Relaxed structures from a DFT study of the Te vacancy at the intrinsic stacking fault on (111) in ZnTe (F-43m)

They can include metastable forms and reference structures, such as a clean host or a free molecule. Learned potentials proposed many of the starting structures, and made any amorphous part.

A guest at one site (Te95Zn96), relaxed in r2SCAN:
191
Lattice="12.9704 -7.4884 0 0 14.9769 0 0 0 28.2747" pbc="T T T"
Te 12.95 -7.477 2.639
Te 6.461 -3.73 2.622
Te 10.794 -3.734 2.633
Te 4.293 0.012 2.646
Te 8.626 0.007 2.63
Te 12.951 0.029 2.648
Te 6.45 3.746 2.648
Te 2.143 3.76 2.636
Te 10.785 3.752 2.636
Te 4.306 7.503 2.63
Te 8.63 7.496 2.633
Te 2.136 11.252 2.646
Zn 8.622 -4.978 3.502
Zn 12.956 -4.98 3.524
Zn 2.133 -1.231 3.547
Zn 6.46 -1.236 3.513
Zn 10.791 -1.235 3.513
Zn 8.621 2.503 3.515
Zn 6.465 6.249 3.513
Zn 10.791 6.246 3.524
Zn 2.142 6.259 3.515
Zn 4.3 10 3.513
Zn 4.284 2.501 3.555
Zn 12.946 2.527 3.555
Te 8.605 -4.968 6.143
Te 12.942 -4.975 6.17
Te 2.12 -1.224 6.203
Te 6.448 -1.228 6.159
Te 10.783 -1.229 6.158
Te 4.251 2.495 6.213
Te 8.61 2.505 6.161
Te 12.935 2.56 6.213
Te 2.136 6.267 6.161
Te 6.456 6.253 6.158
Te 10.779 6.256 6.171
Te 4.288 10.006 6.159
Zn 10.766 -6.216 7.021
Zn 8.614 -2.474 7.03
Zn 12.946 -2.476 7.04
Zn 6.443 1.268 7.045
Zn 10.78 1.266 7.042
Zn 4.294 5.008 7.042
Zn 8.617 5.002 7.04
Zn 2.124 8.763 7.045
Zn 6.45 8.754 7.03
Zn 4.29 -2.477 7.052
Zn 2.081 1.247 7.162
Zn 12.93 5.063 7.162
Te 10.74 -6.201 9.647
Te 4.281 -2.472 9.702
Te 8.606 -2.464 9.673
Te 12.952 -2.48 9.681
Te 6.431 1.266 9.695
Te 10.776 1.261 9.69
Te 4.296 5.014 9.69
Te 8.623 5 9.681
Te 2.119 8.774 9.695
Te 6.437 8.755 9.673
Te 1.978 1.205 9.835
Te 12.916 5.173 9.836
Zn 4.236 0.047 10.536
Zn 2.148 3.726 10.528
Zn 10.817 3.765 10.528
Zn 2.077 11.285 10.536
Zn 6.456 -3.728 10.558
Zn 10.768 -3.713 10.556
Zn 8.603 0.019 10.569
Zn 12.941 0.009 10.567
Zn 6.463 3.765 10.567
Zn 4.285 7.517 10.569
Zn 8.6 7.508 10.556
Zn 12.708 -7.336 11.187
Zn 11.417 -6.592 13.171
Te 6.497 -3.752 13.221
Te 10.854 -3.85 13.194
Te 8.668 -0.058 13.229
Te 4.357 -0.036 13.22
Te 6.499 3.73 13.23
Te 10.754 3.712 13.21
Te 2.163 3.807 13.21
Te 0.019 7.483 13.23
Te 4.383 7.499 13.229
Te 8.761 7.501 13.194
Te 2.209 11.221 13.22
Zn 8.705 -2.583 14.11
Zn 12.914 -2.507 14.122
Zn 6.539 1.23 14.127
Zn 10.807 1.206 14.125
Zn 4.359 5.014 14.125
Zn 8.628 5.046 14.123
Zn 2.204 8.699 14.127
Zn 6.59 8.729 14.11
Zn 4.363 -2.52 14.186
Zn 2.619 1.527 14.304
Zn 12.957 4.455 14.305
Te 10.875 -6.279 16.505
Te 4.353 -2.513 16.816
Te 8.696 -2.538 16.767
Te 2.182 1.235 16.829
Te 6.519 1.231 16.781
Te 10.83 1.228 16.779
Te 0.008 4.973 16.774
Te 4.352 4.984 16.779
Te 8.667 4.994 16.774
Te 2.193 8.715 16.781
Te 6.546 8.714 16.767
Te 0.021 12.47 16.83
Zn 10.847 -3.886 17.604
Zn 8.788 7.526 17.604
Zn 12.874 -7.433 17.658
Zn 6.537 -3.774 17.661
Zn 4.369 -0.013 17.691
Zn 8.677 -0.046 17.661
Zn 6.518 3.736 17.666
Zn 10.8 3.719 17.675
Zn 2.179 3.764 17.674
Zn 0.023 7.464 17.666
Zn 4.378 7.485 17.661
Zn 2.195 11.2 17.692
Te 6.51 -3.759 20.31
Te 10.828 -3.776 20.269
Te 0.02 -0.012 20.298
Te 4.347 -0.007 20.328
Te 8.667 -0.019 20.307
Te 2.177 3.74 20.318
Te 6.505 3.735 20.31
Te 10.82 3.733 20.318
Te 0.018 7.475 20.311
Te 4.35 7.48 20.307
Te 8.684 7.487 20.269
Te 2.18 11.216 20.329
Zn 8.677 -5.01 21.188
Zn 2.179 -1.258 21.194
Zn 6.51 -1.266 21.201
Zn 10.828 -1.283 21.174
Zn 0.007 2.488 21.192
Zn 4.341 2.496 21.201
Zn 8.66 2.477 21.198
Zn 2.185 6.238 21.198
Zn 6.526 6.241 21.174
Zn 10.82 6.238 21.192
Zn 0.009 9.969 21.201
Zn 4.351 9.972 21.201
Te 8.656 -4.998 23.836
Te 6.492 -1.254 23.848
Te 10.816 -1.26 23.828
Te 2.164 -1.25 23.842
Te 0.005 2.494 23.84
Te 4.329 2.495 23.847
Te 8.651 2.488 23.845
Te 2.171 6.241 23.845
Te 6.499 6.239 23.828
Te 10.813 6.237 23.84
Te 0.003 9.98 23.847
Te 4.331 9.981 23.848
Zn 10.814 -6.244 24.728
Zn 4.325 -2.497 24.73
Zn 8.656 -2.503 24.725
Zn 2.165 1.248 24.729
Zn 6.487 1.243 24.733
Zn 10.812 1.235 24.724
Zn 0.006 4.991 24.729
Zn 4.336 4.996 24.724
Zn 8.651 4.987 24.729
Zn 2.167 8.737 24.733
Zn 6.495 8.732 24.725
Zn 0.002 12.478 24.729
Te 10.803 -6.237 27.376
Te 4.311 -2.489 27.378
Te 8.642 -2.495 27.372
Te 12.966 -2.486 27.379
Te 6.474 1.25 27.381
Te 10.801 1.248 27.373
Te 2.153 1.254 27.377
Te 4.319 4.999 27.373
Te 8.635 4.991 27.379
Te 12.96 4.997 27.377
Te 2.155 8.745 27.381
Te 6.481 8.739 27.372
Zn 12.962 -7.484 28.265
Zn 6.475 -3.739 28.251
Zn 10.804 -3.74 28.261
Zn 4.309 0.006 28.271
Zn 8.637 0.001 28.258
Zn 12.963 0.012 28.272
Zn 6.471 3.745 28.272
Zn 10.799 3.745 28.261
Zn 2.156 3.752 28.261
Zn 4.317 7.496 28.258
Zn 8.641 7.49 28.261
Zn 2.149 11.242 28.271

A guest at one site (Te95Zn96), relaxed in r2SCAN:
191
Lattice="12.9704 -7.4884 0 0 14.9769 0 0 0 28.2747" pbc="T T T"
Te 6.485 -3.745 2.63
Te 10.806 -3.745 2.618
Te -0.001 -0.001 2.624
Te 4.32 -0.002 2.628
Te 8.646 -0.005 2.632
Te 2.158 3.742 2.628
Te 6.478 3.74 2.629
Te 10.804 3.742 2.631
Te 0 7.488 2.63
Te 4.318 7.491 2.632
Te 8.643 7.486 2.631
Te 2.16 11.23 2.618
Zn 8.649 -4.994 3.519
Zn 12.966 -4.992 3.518
Zn 10.813 -1.253 3.523
Zn 6.482 -1.249 3.521
Zn 4.318 2.493 3.524
Zn 8.641 2.492 3.52
Zn 2.159 6.238 3.521
Zn 6.478 6.238 3.52
Zn 10.809 6.241 3.516
Zn -0.001 9.988 3.519
Zn 4.321 9.991 3.523
Zn 2.159 13.725 3.518
Te 8.66 -4.997 6.168
Te 10.826 -1.256 6.174
Te 2.164 -1.245 6.17
Te 6.489 -1.248 6.171
Te 0.004 2.496 6.17
Te 4.321 2.495 6.174
Te 8.642 2.49 6.17
Te 2.164 6.243 6.171
Te 6.477 6.239 6.17
Te 10.813 6.243 6.164
Te 0.002 9.998 6.168
Te 4.325 10.003 6.174
Zn 8.655 -2.498 7.048
Zn 10.815 1.247 7.043
Zn 8.649 4.994 7.04
Zn 2.164 8.744 7.048
Zn 6.488 8.742 7.043
Zn 10.822 -6.246 7.075
Zn 4.325 -2.476 7.085
Zn 2.162 1.248 7.069
Zn 6.478 1.243 7.073
Zn 0.019 4.984 7.085
Zn 4.316 4.988 7.072
Zn 0.002 12.495 7.075
Te 10.838 -6.25 9.725
Te 4.325 -2.45 9.742
Te 8.659 -2.499 9.693
Te 2.143 1.237 9.721
Te 6.472 1.244 9.726
Te 10.822 1.245 9.689
Te 0.04 4.971 9.742
Te 4.314 4.983 9.726
Te 8.659 4.999 9.683
Te 2.165 8.749 9.693
Te 6.489 8.749 9.689
Te 0.006 12.511 9.725
Zn 6.486 -3.729 10.583
Zn 10.82 -3.747 10.592
Zn 8.655 0.001 10.567
Zn 10.821 3.745 10.571
Zn 6.504 3.755 10.573
Zn 0.013 7.481 10.583
Zn 4.329 7.495 10.567
Zn 8.653 7.499 10.571
Zn 2.165 11.244 10.592
Zn 4.288 0.054 10.689
Zn 2.191 3.687 10.689
Zn 0.01 0.006 10.75
Te 10.832 -3.757 13.245
Te 6.482 -3.708 13.242
Te 8.683 -0.002 13.221
Te 10.819 3.743 13.228
Te 6.509 3.758 13.221
Te 0.03 7.468 13.242
Te 4.34 7.521 13.221
Te 8.651 7.499 13.228
Te 2.162 11.26 13.245
Te 0.178 0.103 13.387
Te 4.263 0.105 13.389
Te 2.222 3.64 13.389
Zn 12.949 5.084 14.037
Zn 10.877 8.672 14.037
Zn 8.672 -2.497 14.106
Zn 4.32 -2.437 14.125
Zn 6.529 1.247 14.087
Zn 10.841 1.243 14.11
Zn 0.05 4.96 14.125
Zn 4.344 5.031 14.087
Zn 8.66 5 14.104
Zn 2.173 8.759 14.106
Zn 6.497 8.767 14.11
Zn 2.766 1.598 15.281
Te 10.76 -6.206 16.736
Te 6.513 1.295 16.748
Te 4.378 4.993 16.748
Te 0.006 12.421 16.736
Te 8.653 -2.499 16.769
Te 4.266 -2.345 16.776
Te 10.829 1.191 16.771
Te 0.102 4.867 16.776
Te 8.685 5.014 16.769
Te 2.162 8.743 16.769
Te 6.447 8.783 16.771
Zn 4.11 0.326 17.37
Zn 2.338 3.395 17.369
Zn 6.437 -3.668 17.646
Zn 0.042 7.408 17.646
Zn 10.836 -3.715 17.67
Zn 8.64 -0.013 17.663
Zn 10.809 3.689 17.658
Zn 6.536 3.774 17.655
Zn 4.308 7.489 17.663
Zn 8.599 7.516 17.658
Zn 2.201 11.242 17.67
Zn 12.461 7.194 17.835
Te 4.25 0.051 20.111
Te 2.169 3.655 20.111
Te 10.79 -3.745 20.307
Te 8.622 0 20.301
Te 12.961 -0.032 20.29
Te 6.474 3.738 20.303
Te 10.8 3.725 20.305
Te 4.311 7.467 20.301
Te 8.626 7.491 20.305
Te 12.952 7.478 20.345
Te 2.152 11.217 20.307
Te 6.452 11.24 20.29
Zn 2.198 -1.256 21.149
Zn 6.406 -1.213 21.097
Zn 0.011 2.532 21.149
Zn 2.152 6.154 21.097
Zn 10.785 -1.249 21.189
Zn 4.29 2.477 21.158
Zn 8.627 2.494 21.193
Zn 12.962 2.468 21.184
Zn 6.473 6.225 21.193
Zn 10.766 6.216 21.21
Zn 4.311 9.965 21.189
Zn 8.619 9.991 21.184
Te 12.968 -4.997 23.802
Te 10.793 -1.251 23.834
Te 6.444 -1.238 23.77
Te 4.309 2.488 23.804
Te 8.635 2.489 23.839
Te 12.963 2.48 23.829
Te 2.15 6.2 23.77
Te 6.473 6.234 23.839
Te 10.793 6.231 23.846
Te 4.313 9.972 23.834
Te 8.629 9.986 23.829
Te 2.157 13.729 23.802
Zn 10.801 -6.235 24.704
Zn 8.609 -2.483 24.691
Zn 12.961 -2.505 24.707
Zn 2.155 1.244 24.708
Zn 6.466 1.239 24.707
Zn 10.797 1.243 24.726
Zn 4.306 4.98 24.707
Zn 8.629 4.982 24.732
Zn 2.154 8.697 24.691
Zn 6.475 8.729 24.726
Zn 0.001 12.471 24.704
Zn 4.312 12.477 24.707
Te 8.629 -2.493 27.347
Te 2.155 8.72 27.347
Te 12.964 -2.501 27.357
Te 2.154 1.244 27.357
Te 6.474 1.242 27.358
Te 10.802 1.243 27.372
Te 4.313 4.986 27.358
Te 8.638 4.987 27.376
Te 12.967 4.988 27.356
Te 6.478 8.733 27.372
Te 10.803 8.736 27.356
Te 4.316 12.477 27.357
Zn 10.795 -3.742 28.24
Zn 12.964 7.485 28.249
Zn 2.157 11.22 28.24
Zn 4.315 -0.005 28.253
Zn 8.637 -0.004 28.256
Zn 12.966 -0.006 28.255
Zn 2.153 3.739 28.253
Zn 6.473 3.737 28.254
Zn 10.805 3.741 28.256
Zn 4.315 7.482 28.256
Zn 8.643 7.487 28.256
Zn 6.478 11.232 28.255

A guest at one site (Te95Zn96), relaxed in r2SCAN:
191
Lattice="12.9704 -7.4884 0 0 14.9769 0 0 0 28.2747" pbc="T T T"
Te 10.792 -3.734 2.632
Te 4.317 0.004 2.627
Te 8.647 0.006 2.628
Te 12.966 0.011 2.644
Te 10.804 3.749 2.637
Te 2.155 3.751 2.637
Te 6.488 3.752 2.63
Te 4.317 7.491 2.637
Te 8.636 7.487 2.644
Te 12.962 7.492 2.636
Te 2.157 11.227 2.63
Te 6.481 11.23 2.628
Zn 12.951 -4.98 3.498
Zn 6.485 -1.248 3.488
Zn 10.807 -1.239 3.527
Zn 4.329 2.507 3.492
Zn 8.645 2.498 3.523
Zn 12.962 2.509 3.537
Zn 2.156 6.249 3.529
Zn 6.471 6.242 3.537
Zn 10.799 6.242 3.528
Zn 4.322 9.986 3.523
Zn 8.639 9.983 3.527
Zn 2.156 13.719 3.492
Te 6.502 -1.257 6.137
Te 12.912 -4.958 6.163
Te 10.808 -1.238 6.173
Te 4.356 2.529 6.161
Te 8.644 2.502 6.17
Te 12.965 2.523 6.185
Te 2.16 6.248 6.173
Te 6.46 6.232 6.185
Te 10.802 6.239 6.172
Te 4.317 9.985 6.17
Te 8.638 9.981 6.173
Te 2.15 13.684 6.161
Zn 2.147 1.257 6.503
Zn 4.361 -2.491 7.024
Zn 6.5 1.214 7.024
Zn 8.658 -2.502 7.057
Zn 10.811 1.257 7.067
Zn 0.002 5.036 7.101
Zn 8.635 5.005 7.064
Zn 2.145 8.742 7.064
Zn 6.479 8.731 7.067
Zn 10.772 8.714 7.1
Zn 4.303 5.026 7.155
Zn 12.931 4.994 7.154
Te 10.861 -6.228 9.715
Te 8.602 -2.47 9.693
Te 6.511 1.291 9.676
Te 10.855 1.307 9.706
Te 0.016 4.941 9.715
Te 8.646 4.992 9.7
Te 2.162 8.738 9.7
Te 6.457 8.668 9.706
Te 4.3 12.438 9.676
Te 4.115 4.794 9.751
Te 0.068 12.762 9.751
Zn 10.77 -3.721 10.526
Zn 0.489 0.765 10.546
Zn 1.74 2.931 10.547
Zn 8.696 0.039 10.577
Zn 6.416 3.824 10.569
Zn 10.912 3.866 10.557
Zn 4.27 7.339 10.557
Zn 0.016 7.45 10.575
Zn 8.687 7.494 10.574
Zn 6.477 11.172 10.577
Zn 2.059 11.254 10.57
Zn 4.768 -0.256 10.781
Te 10.8 -3.739 13.207
Te 0.021 0.029 13.181
Te 8.654 0.006 13.232
Te 2.147 3.711 13.18
Te 6.488 3.75 13.229
Te 10.828 3.761 13.221
Te 0.002 7.471 13.232
Te 4.319 7.463 13.221
Te 8.663 7.495 13.232
Te 2.158 11.227 13.229
Te 6.483 11.224 13.232
Te 4.298 0.014 13.296
Zn 10.842 -6.233 14.106
Zn 8.654 -2.5 14.118
Zn 6.5 1.261 14.131
Zn 10.826 1.26 14.111
Zn 0.01 4.959 14.106
Zn 4.298 4.963 14.105
Zn 8.658 4.998 14.112
Zn 2.162 8.724 14.112
Zn 6.483 8.715 14.111
Zn 0.012 12.517 14.106
Zn 4.32 12.461 14.131
Zn 2.068 1.302 14.199
Te 10.815 -6.239 16.771
Te 8.648 -2.497 16.775
Te 2.173 1.242 16.829
Te 6.493 1.249 16.785
Te 10.815 1.251 16.771
Te 0.002 4.986 16.771
Te 4.315 4.984 16.769
Te 8.649 4.991 16.772
Te 2.164 8.736 16.772
Te 6.486 8.729 16.771
Te 0.003 12.491 16.769
Te 4.327 12.473 16.785
Zn 10.813 -3.746 17.661
Zn 4.342 -0.011 17.679
Zn 8.658 -0.001 17.662
Zn 2.159 3.749 17.677
Zn 10.814 3.749 17.657
Zn 6.483 3.751 17.661
Zn 0.004 7.482 17.656
Zn 4.322 7.481 17.657
Zn 8.654 7.488 17.656
Zn 12.965 7.489 17.677
Zn 2.155 11.232 17.661
Zn 6.491 11.223 17.662
Te 10.808 -3.744 20.311
Te 4.328 -0.003 20.323
Te 8.65 0 20.311
Te 2.16 3.747 20.324
Te 6.485 3.745 20.31
Te 10.809 3.745 20.307
Te 0.001 7.488 20.307
Te 4.323 7.487 20.307
Te 8.647 7.488 20.307
Te 12.967 7.488 20.324
Te 2.16 11.232 20.31
Te 6.487 11.23 20.311
Zn 12.967 -4.991 21.2
Zn 6.492 -1.252 21.196
Zn 10.812 -1.248 21.193
Zn 4.324 2.498 21.195
Zn 8.648 2.497 21.19
Zn 2.161 6.244 21.197
Zn 6.485 6.242 21.191
Zn 10.805 6.239 21.197
Zn -0.001 9.984 21.191
Zn 4.323 9.983 21.19
Zn 8.649 9.982 21.193
Zn 2.16 13.727 21.195
Te 2.16 -1.248 23.846
Te 6.486 -1.249 23.845
Te 10.808 -1.247 23.844
Te 4.322 2.497 23.846
Te 8.646 2.498 23.842
Te 12.969 2.498 23.842
Te 2.16 6.243 23.847
Te 6.483 6.241 23.842
Te 10.805 6.241 23.847
Te 4.322 9.985 23.842
Te 8.645 9.984 23.844
Te 12.966 -4.99 23.85
Zn 4.322 -2.496 24.724
Zn 8.647 -2.496 24.725
Zn 12.969 -2.493 24.731
Zn 2.159 1.25 24.725
Zn 6.485 1.249 24.724
Zn 10.808 1.25 24.725
Zn 4.321 4.994 24.726
Zn 8.644 4.993 24.727
Zn 12.968 4.993 24.726
Zn 2.16 8.739 24.727
Zn 6.483 8.736 24.725
Zn 10.805 8.736 24.731
Te 4.321 -2.495 27.374
Te 8.643 -2.494 27.374
Te 12.966 -2.491 27.382
Te 2.156 1.251 27.376
Te 6.483 1.25 27.374
Te 10.808 1.252 27.375
Te 4.319 4.995 27.377
Te 8.644 4.995 27.377
Te 12.966 4.995 27.377
Te 2.158 8.738 27.377
Te 6.482 8.736 27.375
Te 10.802 8.738 27.382
Zn 4.319 0.003 28.25
Zn 12.966 -7.486 28.259
Zn 10.803 -3.741 28.257
Zn 8.647 0.004 28.254
Zn 12.967 0.006 28.268
Zn 2.157 3.747 28.259
Zn 6.483 3.747 28.254
Zn 10.805 3.746 28.262
Zn 4.32 7.491 28.262
Zn 8.64 7.489 28.268
Zn 2.158 11.234 28.254
Zn 6.482 11.232 28.254

A guest at one site (Te95Zn96), relaxed in r2SCAN:
191
Lattice="12.9704 -7.4884 0 0 14.9769 0 0 0 28.2747" pbc="T T T"
Zn 0.335 -0.193 0.668
Te 6.471 -3.735 2.618
Te 10.761 -3.723 2.613
Te 4.233 -0.016 2.603
Te 8.602 -0.002 2.621
Te 12.957 0.006 2.624
Te 10.818 3.698 2.597
Te 2.208 3.761 2.597
Te 6.474 3.754 2.624
Te 4.303 7.53 2.621
Te 8.605 7.52 2.613
Te 2.131 11.32 2.603
Zn 1.598 -0.921 2.694
Zn 6.404 -1.234 3.495
Zn 10.774 -1.205 3.514
Zn 4.344 2.441 3.509
Zn 8.622 2.485 3.506
Zn 2.159 6.269 3.506
Zn 6.431 6.25 3.513
Zn 0.059 9.995 3.509
Zn 4.272 10.049 3.495
Zn 8.608 -4.969 3.555
Zn 0.003 3.021 3.69
Zn 10.355 5.976 3.691
Te 2.064 -1.191 5.862
Te 6.43 -1.228 6.142
Te 4.279 10.024 6.143
Te 8.595 -4.962 6.179
Te 12.956 -4.993 6.208
Te 10.778 -1.231 6.16
Te 4.299 2.502 6.154
Te 8.628 2.512 6.155
Te 12.954 2.516 6.154
Te 2.14 6.25 6.155
Te 6.456 6.26 6.16
Te 10.803 6.254 6.208
Zn 4.172 -2.408 6.929
Zn 10.742 -6.201 7.044
Zn 8.595 -2.452 7.043
Zn 2.174 1.153 7.01
Zn 6.46 1.261 7.035
Zn 10.796 1.271 7.041
Zn 4.298 4.993 7.041
Zn 2.139 8.753 7.035
Zn 6.422 8.761 7.043
Zn 0.089 12.519 7.01
Zn 12.944 -2.462 7.062
Zn 8.605 5 7.062
Te 4.277 -2.468 9.613
Te 10.793 -6.231 9.687
Te 8.62 -2.479 9.686
Te 12.951 -2.483 9.698
Te 2.146 1.249 9.661
Te 6.467 1.257 9.684
Te 10.794 1.26 9.687
Te 4.306 5 9.687
Te 8.626 5.004 9.698
Te 12.962 5.007 9.661
Te 2.146 8.749 9.684
Te 6.458 8.752 9.686
Zn 6.434 -3.714 10.543
Zn 12.965 -7.484 10.57
Zn 10.782 -3.732 10.577
Zn 4.302 -0.001 10.567
Zn 8.629 0.016 10.58
Zn 12.958 0.018 10.582
Zn 2.147 3.741 10.566
Zn 6.464 3.747 10.582
Zn 10.804 3.759 10.566
Zn 4.301 7.497 10.58
Zn 8.624 7.507 10.577
Zn 2.152 11.253 10.567
Te 12.964 -7.484 13.227
Te 6.47 -3.735 13.209
Te 10.799 -3.74 13.232
Te 4.317 0 13.225
Te 8.642 0.006 13.235
Te 12.965 0.004 13.236
Te 2.154 3.743 13.225
Te 6.479 3.748 13.236
Te 10.806 3.752 13.225
Te 4.316 7.491 13.235
Te 8.639 7.496 13.232
Te 2.159 11.239 13.225
Zn 10.804 -6.237 14.127
Zn 4.319 -2.493 14.132
Zn 8.633 -2.495 14.122
Zn 12.965 -2.495 14.127
Zn 2.158 1.248 14.125
Zn 6.477 1.249 14.126
Zn 10.805 1.257 14.128
Zn 4.314 4.992 14.128
Zn 8.644 4.997 14.127
Zn 2.157 8.744 14.126
Zn 6.477 8.749 14.122
Zn -0.001 12.485 14.125
Te 10.817 -6.244 16.782
Te 4.338 -2.504 16.788
Te 8.653 -2.502 16.779
Te 2.169 1.241 16.78
Te 6.49 1.244 16.78
Te 10.815 1.25 16.783
Te 0.005 4.988 16.784
Te 4.326 4.987 16.783
Te 8.654 4.991 16.784
Te 2.168 8.735 16.78
Te 6.494 8.735 16.779
Te 0.01 12.479 16.78
Zn 6.501 -3.753 17.688
Zn 10.815 -3.75 17.676
Zn 0.009 -0.004 17.676
Zn 4.332 -0.006 17.674
Zn 8.654 -0.004 17.668
Zn 2.166 3.736 17.676
Zn 6.491 3.74 17.671
Zn 10.819 3.746 17.676
Zn 0.007 7.487 17.671
Zn 4.332 7.486 17.668
Zn 8.656 7.487 17.676
Zn 2.172 11.23 17.674
Te 6.525 -3.767 20.338
Te 10.828 -3.757 20.325
Te 0.019 -0.011 20.323
Te 4.344 -0.014 20.32
Te 8.665 -0.01 20.313
Te 2.174 3.726 20.322
Te 6.499 3.732 20.317
Te 10.831 3.743 20.322
Te 0.018 7.483 20.317
Te 4.341 7.478 20.313
Te 8.668 7.479 20.325
Te 2.185 11.223 20.32
Zn 2.183 -1.259 21.209
Zn 6.508 -1.264 21.203
Zn 10.828 -1.257 21.199
Zn 0.014 2.48 21.222
Zn 4.339 2.481 21.209
Zn 8.669 2.489 21.192
Zn 2.18 6.226 21.192
Zn 6.503 6.229 21.199
Zn 10.83 6.238 21.222
Zn 0.022 9.979 21.209
Zn 4.349 9.974 21.203
Zn 8.689 -5.016 21.252
Te 6.518 -1.272 23.85
Te 10.834 -1.263 23.845
Te 8.679 2.485 23.837
Te 2.188 6.219 23.837
Te 6.511 6.227 23.845
Te 4.361 9.969 23.849
Te 8.731 -5.04 23.913
Te 2.191 -1.264 23.854
Te 0.025 2.471 23.874
Te 4.343 2.471 23.857
Te 10.843 6.232 23.874
Te 0.032 9.981 23.857
Zn 4.352 -2.512 24.744
Zn 8.679 -2.525 24.732
Zn 6.52 1.232 24.713
Zn 10.841 1.235 24.721
Zn 0.026 4.975 24.725
Zn 4.352 4.972 24.721
Zn 8.675 4.979 24.725
Zn 2.194 8.715 24.713
Zn 6.526 8.724 24.732
Zn 2.18 1.221 24.768
Zn 0.033 12.479 24.768
Zn 10.9 -6.292 24.895
Te 4.334 -2.502 27.383
Te 8.689 -2.533 27.382
Te 2.166 1.197 27.412
Te 6.543 1.234 27.356
Te 10.843 1.236 27.371
Te 0.017 4.974 27.373
Te 4.352 4.97 27.372
Te 8.671 4.987 27.373
Te 2.204 8.694 27.356
Te 6.539 8.72 27.382
Te 0.047 12.503 27.412
Te 11.042 -6.374 27.573
Zn 10.847 -3.833 28.209
Zn 6.494 -3.749 28.236
Zn 4.376 0.03 28.248
Zn 8.689 -0.025 28.245
Zn 2.179 3.698 28.195
Zn 6.515 3.723 28.244
Zn 10.858 3.753 28.195
Zn 0.034 7.474 28.244
Zn 4.367 7.466 28.245
Zn 8.744 7.501 28.209
Zn 2.163 11.173 28.248
